Relaxed structures: Cmcm ZrTe5(010) on Amm2 La4O4Se3(100)

1 cell of ZrTe5(010) on 2 of La4O4Se3(100), with [100] along [010]; the film is strained by +1.9% and −3.9% in the plane and +0.4% along its normal. The learned potential PET-MAD placed the film on the substrate, for up to three pairs of terminations. DFT then relaxed up to 6 Å on each side of the interface, with the rest of the substrate held and the rest of the film rigid, and the same atoms of each slab alone.

The interface (24 La, 24 O, 18 Se, 20 Te and 4 Zr atoms), relaxed in r2SCAN+rVV10:
90
Lattice="4.092 0 0 0 13.1573 0 0 0 53.76" pbc="T T F"
Se 0.004 4.23 7.106
O 4.091 7.724 7.34
La 2.042 6.56 7.39
La 2.044 2.468 9.006
O 0.001 1.398 9.201
O 2.045 7.853 9.319
La 4.089 9.019 9.267
Se 4.092 4.755 9.91
Se 2.048 11.379 10.015
La 4.091 0.333 11.228
O 2.045 1.597 11.294
La 2.046 6.714 11.409
O 4.09 8.06 11.384
Se 0 4.714 12.542
Se 2.046 11.293 12.542
O 0 1.182 13.486
La 2.046 2.442 13.547
O 2.046 7.76 13.486
La 0 9.021 13.547
La 0 0 15.566
O 2.046 1.143 15.566
Se 0 4.079 15.566
La 2.046 6.578 15.566
O 0 7.721 15.566
Se 2.046 10.658 15.566
O 0 1.182 17.646
La 2.046 2.442 17.585
O 2.046 7.76 17.646
La 0 9.021 17.585
Se 0 4.714 18.59
Se 2.046 11.293 18.59
La 0 0.24 19.833
O 2.046 1.531 19.833
La 2.046 6.819 19.833
O 0 8.11 19.833
Se 0 4.714 21.076
Se 2.046 11.293 21.076
O 0 1.182 22.02
O 2.046 7.76 22.02
La 2.046 2.442 22.081
La 0 9.021 22.081
La 0 0 24.1
O 2.046 1.143 24.1
Se 0 4.079 24.1
La 2.046 6.578 24.1
O 0 7.721 24.1
Se 2.046 10.658 24.1
La 2.046 2.442 26.119
La 0 9.021 26.119
O 0 1.182 26.181
O 2.046 7.76 26.181
Se 2.046 11.309 27.127
Se 0 4.619 27.261
La 0 0.166 28.29
O 2.046 1.502 28.325
O 0 8.129 28.339
La 2.046 6.857 28.416
Se 0 4.792 29.741
Se 2.045 11.306 29.739
O 4.092 1.252 30.423
O 2.046 7.922 30.427
La 2.046 2.425 30.475
La 4.092 8.988 30.598
O 2.045 1.087 32.375
La 4.091 13.112 32.35
Se 2.043 10.665 32.492
Te 0.015 4.461 33.662
Te 0.016 7.236 33.732
Zr 2.062 5.831 35.368
Te 2.065 12.401 35.457
Te 0.015 1.66 35.95
Te 0.016 9.968 35.958
Te 2.062 3.416 37.025
Te 2.062 8.232 37.064
Te 0.017 5.805 37.612
Zr 0.018 12.404 37.641
Te 2.06 0.627 39.292
Te 2.068 11.036 39.298
Te 2.064 4.453 41.351
Te 2.067 7.201 41.351
Te 0.01 12.409 42.853
Zr 0.021 5.828 43
Te 2.055 1.671 43.449
Te 2.06 9.989 43.455
Te 0.011 3.393 44.631
Te 0.005 8.262 44.63
Zr 2.053 12.41 45.113
Te 2.062 5.83 45.255
Te 0.006 0.625 46.77
Te 0.01 11.021 46.762

The strained slab of Cmcm ZrTe5(010) alone (20 Te and 4 Zr atoms), relaxed in r2SCAN+rVV10:
24
Lattice="4.092 0 0 0 13.1573 0 0 0 25.92" pbc="T T F"
Te 0.013 4.455 6.509
Te 0.013 7.205 6.51
Te 2.061 12.408 8.032
Zr 2.059 5.83 8.174
Te 0.013 1.684 8.655
Te 0.014 9.974 8.658
Te 2.058 3.4 9.797
Te 2.059 8.259 9.8
Zr 0.016 12.408 10.27
Te 0.014 5.83 10.416
Te 2.06 0.627 11.929
Te 2.068 11.037 11.935
Te 2.064 4.454 13.987
Te 2.067 7.202 13.988
Te 0.01 12.41 15.49
Zr 0.02 5.829 15.637
Te 2.055 1.672 16.086
Te 2.06 9.989 16.091
Te 0.011 3.394 17.268
Te 0.005 8.263 17.267
Zr 2.053 12.411 17.75
Te 2.062 5.831 17.892
Te 0.005 0.626 19.407
Te 0.009 11.022 19.399
